Relaxed structures: P63/mmc Sc2O2S(0001) on Pm-3m BaSnO3(100)

5 cells of Sc2O2S(0001) on 3 of BaSnO3(100), with [1-100] along [011]; the film is strained by −0.8% and −4.6% in the plane and +2.2% along its normal. The learned potential PET-MAD placed the film on the substrate, for up to three pairs of terminations. DFT then relaxed up to 6 Å on each side of the interface, with the rest of the substrate held and the rest of the film rigid, and the same atoms of each slab alone.

The interface (15 Ba, 75 O, 15 S, 30 Sc and 15 Sn atoms), relaxed in r2SCAN+rVV10:
150
Lattice="4.1233 4.1233 0 -8.2465 4.1233 0 0 0 51.84" pbc="T T F"
O -2.065 2.06 6.819
O 2.059 2.06 6.819
O -2.065 6.183 6.819
Ba -8.245 4.122 6.943
Ba -4.122 4.122 6.943
Ba 0.001 4.122 6.943
Sn -2.063 2.059 8.858
O 0 2.06 8.879
Sn 2.06 2.059 8.858
O -6.184 4.122 8.879
O -2.061 4.122 8.879
O 2.062 4.122 8.879
O -4.123 6.183 8.879
Sn -2.063 6.183 8.858
O 0 6.183 8.879
O -2.063 2.062 10.928
O 2.061 2.062 10.928
O -2.063 6.185 10.928
Ba -4.126 4.12 10.957
Ba -0.002 4.12 10.957
Ba 4.121 4.12 10.957
O -4.123 2.062 12.992
Sn -2.062 2.062 12.992
O 0 2.062 12.992
Sn 2.062 2.062 12.992
O -6.185 4.123 12.992
O -2.062 4.123 12.992
O 2.062 4.123 12.992
O -4.123 6.185 12.992
Sn -2.062 6.185 12.992
Ba 0 0 15.053
O -2.062 2.062 15.053
O 2.062 2.062 15.053
Ba -4.123 4.123 15.053
Ba 0 4.123 15.053
O -2.062 6.185 15.053
O -4.123 2.062 17.115
Sn -2.062 2.062 17.115
O 0 2.062 17.115
Sn 2.062 2.062 17.115
O -6.185 4.123 17.115
O -2.062 4.123 17.115
O 2.062 4.123 17.115
O -4.123 6.185 17.115
Sn -2.062 6.185 17.115
Ba 0 0 19.177
O -2.062 2.062 19.177
O 2.062 2.062 19.177
Ba -4.123 4.123 19.177
Ba 0 4.123 19.177
O -2.062 6.185 19.177
O 0.007 2.048 21.194
Sn -2.054 2.066 21.244
O -6.169 4.11 21.17
O -2.081 4.137 21.219
Sn -6.184 6.167 21.22
O -4.131 6.205 21.226
Sn -2.071 6.191 21.236
O 2.06 4.114 21.29
O 0 6.181 21.299
O -1.936 2.17 23.29
Ba -4.087 4.08 23.341
Ba -0.031 4.136 23.325
Ba 4.104 4.126 23.267
O -6.18 5.974 23.271
O -2.176 6.258 23.329
O 2.044 4.114 24.963
O 0.018 6.108 25.152
Sn -2.055 2.009 25.346
Sn 2.06 2.095 25.261
O -2.177 4.139 25.374
Sn -2.031 6.191 25.365
O 0.04 2.102 25.549
O -5.927 4.167 25.641
O -4.154 6.553 25.567
O -1.473 1.147 27.354
O -6.118 6.143 27.361
O -2.479 6.503 27.417
O -3.645 3.326 27.618
O -0.384 4.251 27.6
Sc -4.531 7.326 27.629
Sc -5.476 4.059 27.835
Sc 0.131 2.382 27.912
Sc -2.251 4.635 28.214
Sc 0.894 5.592 28.338
S -7.517 4.497 29.574
S -4.24 5.39 29.758
S 1.559 3.661 29.894
S -1.714 2.836 29.96
S -0.954 6.172 29.983
Sc -4.785 7.26 31.615
Sc 0.187 2.332 31.677
Sc -5.582 3.958 31.651
Sc -2.29 4.8 31.704
Sc 1.007 5.604 31.709
O -1.179 0.908 32.21
O -3.693 3.416 32.232
O -6.16 5.851 32.186
O -2.886 6.724 32.197
O -0.389 4.213 32.262
O 0.201 2.336 33.877
O -5.571 3.985 33.877
O -2.272 4.81 33.877
O 1.026 5.635 33.877
O -4.746 7.284 33.877
Sc -1.191 0.943 34.431
Sc -3.665 3.417 34.431
Sc -0.367 4.241 34.431
Sc -6.139 5.891 34.431
Sc -2.841 6.715 34.431
S -1.734 2.874 36.244
S 1.564 3.699 36.244
S -7.507 4.523 36.244
S -4.208 5.348 36.244
S -0.91 6.173 36.244
Sc -1.193 0.942 38.059
Sc -3.667 3.416 38.059
Sc -0.369 4.24 38.059
Sc -6.141 5.89 38.059
Sc -2.842 6.715 38.059
O 0.201 2.335 38.612
O -5.572 3.985 38.612
O -2.273 4.809 38.612
O 1.025 5.634 38.612
O -4.747 7.283 38.612
O -1.216 0.92 40.27
O -3.69 3.394 40.27
O -0.391 4.218 40.27
O -6.163 5.868 40.27
O -2.865 6.692 40.27
Sc 0.178 2.313 40.815
Sc -5.595 3.962 40.815
Sc -2.296 4.786 40.815
Sc 1.003 5.611 40.815
Sc -4.77 7.26 40.815
S -1.753 2.856 42.624
S 1.545 3.68 42.624
S -7.526 4.505 42.624
S -4.227 5.33 42.624
S -0.929 6.154 42.624
Sc 0.173 2.313 44.425
Sc -5.599 3.962 44.425
Sc -2.301 4.787 44.425
Sc 0.998 5.611 44.425
Sc -4.775 7.261 44.425
O -1.215 0.926 45.039
O -3.689 3.4 45.039
O -0.39 4.225 45.039
O -6.162 5.874 45.039
O -2.864 6.699 45.039

The strained slab of P63/mmc Sc2O2S(0001) alone (30 O, 15 S and 30 Sc atoms), relaxed in r2SCAN+rVV10:
75
Lattice="4.1233 4.1233 0 -8.2465 4.1233 0 0 0 30.72" pbc="T T F"
O -1.211 0.898 6.564
O -3.685 3.372 6.564
O -0.387 4.197 6.564
O -6.159 5.846 6.564
O -2.861 6.671 6.564
Sc 0.174 2.285 7.171
Sc -5.598 3.935 7.171
Sc -2.299 4.759 7.171
Sc 0.999 5.584 7.171
Sc -4.773 7.233 7.171
S -1.75 2.833 8.975
S 1.549 3.658 8.975
S -7.522 4.482 8.975
S -4.223 5.307 8.975
S -0.925 6.132 8.975
Sc 0.181 2.288 10.788
Sc -5.592 3.938 10.788
Sc -2.293 4.763 10.788
Sc 1.005 5.587 10.788
Sc -4.767 7.236 10.788
O -1.213 0.895 11.337
O -3.687 3.369 11.337
O -0.388 4.194 11.337
O -6.16 5.843 11.337
O -2.862 6.668 11.337
O 0.201 2.309 12.992
O -5.571 3.958 12.992
O -2.272 4.783 12.992
O 1.026 5.608 12.992
O -4.747 7.257 12.992
Sc -1.191 0.916 13.545
Sc -3.665 3.39 13.545
Sc -0.367 4.214 13.545
Sc -6.139 5.864 13.545
Sc -2.841 6.688 13.545
S -1.734 2.847 15.359
S 1.564 3.672 15.359
S -7.507 4.496 15.359
S -4.208 5.321 15.359
S -0.91 6.146 15.359
Sc -1.193 0.915 17.173
Sc -3.667 3.389 17.173
Sc -0.369 4.213 17.173
Sc -6.141 5.863 17.173
Sc -2.843 6.688 17.173
O 0.2 2.308 17.726
O -5.572 3.958 17.726
O -2.273 4.782 17.726
O 1.025 5.607 17.726
O -4.747 7.256 17.726
O -1.216 0.893 19.384
O -3.69 3.367 19.384
O -0.391 4.191 19.384
O -6.164 5.841 19.384
O -2.865 6.665 19.384
Sc 0.178 2.285 19.929
Sc -5.595 3.935 19.929
Sc -2.296 4.759 19.929
Sc 1.003 5.584 19.929
Sc -4.77 7.233 19.929
S -1.754 2.829 21.738
S 1.545 3.654 21.738
S -7.526 4.478 21.738
S -4.227 5.303 21.738
S -0.929 6.127 21.738
Sc 0.173 2.286 23.539
Sc -5.599 3.935 23.539
Sc -2.301 4.76 23.539
Sc 0.998 5.584 23.539
Sc -4.775 7.234 23.539
O -1.215 0.899 24.154
O -3.689 3.373 24.154
O -0.39 4.198 24.154
O -6.163 5.847 24.154
O -2.864 6.672 24.154

The interface (15 Ba, 75 O, 15 S, 30 Sc and 15 Sn atoms), relaxed in r2SCAN+rVV10:
150
Lattice="4.1233 4.1233 0 -8.2465 4.1233 0 0 0 51.84" pbc="T T F"
O -0.001 2.059 6.646
O -6.182 4.122 6.646
O -2.059 4.122 6.646
O 2.064 4.122 6.646
O -4.124 6.182 6.646
O -0.001 6.182 6.646
Sn -2.063 2.06 6.665
Sn 2.06 2.06 6.665
Sn -2.063 6.184 6.665
Ba -4.125 4.12 8.637
Ba -0.002 4.12 8.637
Ba -4.125 8.243 8.637
O -2.062 2.061 8.691
O 2.062 2.061 8.691
O -2.062 6.184 8.691
O -4.123 2.061 10.747
O 0.001 2.061 10.747
O -6.183 4.122 10.748
O -2.059 4.122 10.748
O 2.064 4.122 10.748
O -4.122 6.184 10.747
Sn -2.061 2.06 10.753
Sn -6.184 6.183 10.753
Sn -2.061 6.183 10.753
Ba 0 0 12.808
O -2.062 2.062 12.808
O 2.062 2.062 12.808
Ba -4.123 4.123 12.808
Ba 0 4.123 12.808
O -2.062 6.185 12.808
O -4.123 2.062 14.869
Sn -2.062 2.062 14.869
O 0 2.062 14.869
Sn 2.062 2.062 14.869
O -6.185 4.123 14.869
O -2.062 4.123 14.869
O 2.062 4.123 14.869
O -4.123 6.185 14.869
Sn -2.062 6.185 14.869
Ba 0 0 16.931
O -2.062 2.062 16.931
O 2.062 2.062 16.931
Ba -4.123 4.123 16.931
Ba 0 4.123 16.931
O -2.062 6.185 16.931
O -4.123 2.062 18.992
Sn -2.062 2.062 18.992
O 0 2.062 18.992
Sn 2.062 2.062 18.992
O -6.185 4.123 18.992
O -2.062 4.123 18.992
O 2.062 4.123 18.992
O -4.123 6.185 18.992
Sn -2.062 6.185 18.992
Ba -0.011 0.009 21.019
Ba -4.123 4.123 21.049
Ba 0.01 4.112 21.02
O -2.045 2.034 21.055
O 2.035 2.078 21.054
O -2.052 6.193 21.059
Sn -2.046 2.045 23.146
O -4.089 2.063 23.114
O 0.001 2.061 23.118
Sn 2.046 2.076 23.146
O -2.082 4.084 23.073
O 2.062 4.123 23.117
O -6.182 4.157 23.113
O -4.161 6.163 23.071
Sn -2.061 6.184 23.09
Ba -0.093 4.2 24.993
Ba -4.045 8.152 24.991
Ba -4.085 4.16 25.137
O -2.093 6.154 25.055
O -1.942 1.981 25.311
O 1.985 2.178 25.311
O 0.271 1.031 27.358
Sc -1.708 1.79 27.449
Sc 1.798 2.406 27.449
O 1.042 4.385 27.359
O -2.195 3.8 27.46
O -4.438 6.04 27.459
O -5.358 2.876 27.646
Sc -0.772 5.026 28.347
Sc -3.21 7.463 28.345
Sc -4.039 4.197 28.431
S -0.213 3.076 29.903
S 3.089 3.897 29.903
S -3.437 2.249 29.956
S -5.986 4.797 29.956
S -2.651 5.584 30.042
Sc -1.535 1.724 31.718
Sc 1.735 2.577 31.718
Sc -4.04 4.194 31.83
Sc -0.716 5.002 31.797
Sc -3.233 7.519 31.796
O 0.353 1.17 32.317
O -5.429 2.805 32.325
O -2.13 3.628 32.328
O 1.182 4.465 32.317
O -4.607 6.105 32.328
O -1.538 1.749 33.983
O 1.761 2.574 33.983
O -4.012 4.223 33.983
O -0.713 5.048 33.983
O -3.187 7.522 33.983
Sc 0.368 1.18 34.536
Sc -5.404 2.829 34.536
Sc -2.106 3.654 34.536
Sc 1.193 4.479 34.536
Sc -4.58 6.128 34.536
S -3.474 2.287 36.35
S -0.175 3.111 36.35
S 3.123 3.936 36.35
S -5.948 4.761 36.35
S -2.649 5.585 36.35
Sc 0.366 1.179 38.164
Sc -5.406 2.829 38.164
Sc -2.108 3.653 38.164
Sc 1.191 4.478 38.164
Sc -4.582 6.127 38.164
O -1.539 1.748 38.717
O 1.76 2.573 38.717
O -4.013 4.222 38.717
O -0.714 5.047 38.717
O -3.188 7.521 38.717
O 0.344 1.157 40.375
O -5.429 2.807 40.375
O -2.13 3.631 40.375
O 1.168 4.456 40.375
O -4.604 6.105 40.375
Sc -1.561 1.725 40.92
Sc 1.737 2.55 40.92
Sc -4.035 4.199 40.92
Sc -0.737 5.024 40.92
Sc -3.211 7.498 40.92
S -3.493 2.269 42.73
S -0.194 3.093 42.73
S 3.104 3.918 42.73
S -5.967 4.743 42.73
S -2.668 5.567 42.73
Sc -1.566 1.726 44.531
Sc 1.732 2.55 44.531
Sc -4.04 4.2 44.531
Sc -0.741 5.024 44.531
Sc -3.215 7.498 44.531
O 0.345 1.163 45.145
O -5.428 2.813 45.145
O -2.129 3.638 45.145
O 1.169 4.462 45.145
O -4.603 6.111 45.145
